Relaxed structures: ScCl2Br

In ScCl2Br, a fraction x of the Sc atoms was replaced by In. Every composition used one cell of 8 atoms with 2 of these sites, and the atoms and the lattice relaxed.

ScCl2Br (C2/m), relaxed in HSE06+D3 (VASP):
{"group": "C2/m", "cell": {"a": 6.423, "b": 11.475, "c": 6.522, "beta": 107.53}, "sites": [["Br", "4i", 0.2208, 0, 0.2487], ["Cl", "8j", 0.25, 0.1833, 0.7739], ["Sc", "4g", 0, 0.1687, 0]]}

ScCl2Br (C2/m), relaxed in rVV10 (our DFT code):
{"group": "C2/m", "cell": {"a": 6.396, "b": 11.457, "c": 6.279, "beta": 108.12}, "sites": [["Br", "4i", 0.2325, 0, 0.2614], ["Cl", "8j", 0.2497, 0.1804, 0.7623], ["Sc", "4g", 0, 0.1683, 0]]}

ScInCl4Br2 (C2), relaxed in rVV10 (our DFT code):
{"group": "C2", "cell": {"a": 6.46, "b": 11.568, "c": 6.308, "beta": 108.23}, "sites": [["Br", "4c", 0.2348, 0.9976, 0.2657], ["Cl", "4c", 0.2446, 0.6821, 0.2438], ["Cl", "4c", 0.2476, 0.8229, 0.7632], ["In", "2a", 0, 0.1646, 0], ["Sc", "2a", 0, 0.8301, 0]]}

ScInCl4Br2 (C2), relaxed in r2SCAN+D3(BJ) (our DFT code):
{"group": "C2", "cell": {"a": 6.413, "b": 11.471, "c": 6.369, "beta": 108.02}, "sites": [["Br", "4c", 0.2304, 0.9988, 0.2582], ["Cl", "4c", 0.2466, 0.6825, 0.2372], ["Cl", "4c", 0.2487, 0.8208, 0.7676], ["In", "2a", 0, 0.1654, 0], ["Sc", "2a", 0, 0.8306, 0]]}

ScInCl4Br2 (C2), relaxed in LDA (GPAW):
{"group": "C2", "cell": {"a": 6.271, "b": 11.243, "c": 6.135, "beta": 108.21}, "sites": [["Br", "4c", 0.2355, 0.9979, 0.2669], ["Cl", "4c", 0.2459, 0.6818, 0.245], ["Cl", "4c", 0.2477, 0.8225, 0.7604], ["In", "2a", 0, 0.165, 0], ["Sc", "2a", 0, 0.8308, 0]]}

InCl2Br (C2/m), relaxed in HSE06+D3 (VASP):
{"group": "C2/m", "cell": {"a": 6.47, "b": 11.585, "c": 6.542, "beta": 107.45}, "sites": [["Br", "4i", 0.2257, 0, 0.251], ["Cl", "8j", 0.2464, 0.3188, 0.2288], ["In", "4g", 0, 0.1668, 0]]}

InCl2Br (C2/m), relaxed in rVV10 (our DFT code):
{"group": "C2/m", "cell": {"a": 6.501, "b": 11.676, "c": 6.31, "beta": 108.2}, "sites": [["Br", "4i", 0.2382, 0, 0.2671], ["Cl", "8j", 0.2466, 0.3218, 0.2431], ["In", "4g", 0, 0.1662, 0]]}

InCl2Br (C2/m), relaxed in r2SCAN+D3(BJ) (our DFT code):
{"group": "C2/m", "cell": {"a": 6.436, "b": 11.528, "c": 6.382, "beta": 107.95}, "sites": [["Br", "4i", 0.2326, 0, 0.2585], ["Cl", "8j", 0.2474, 0.3204, 0.2361], ["In", "4g", 0, 0.1666, 0]]}

InCl2Br (C2/m), relaxed in LDA (CP2K):
{"group": "C2/m", "cell": {"a": 6.332, "b": 11.408, "c": 6.162, "beta": 107.96}, "sites": [["Br", "4i", 0.237, 0, 0.2663], ["Cl", "8j", 0.2468, 0.3213, 0.2444], ["In", "4g", 0, 0.1665, 0]]}
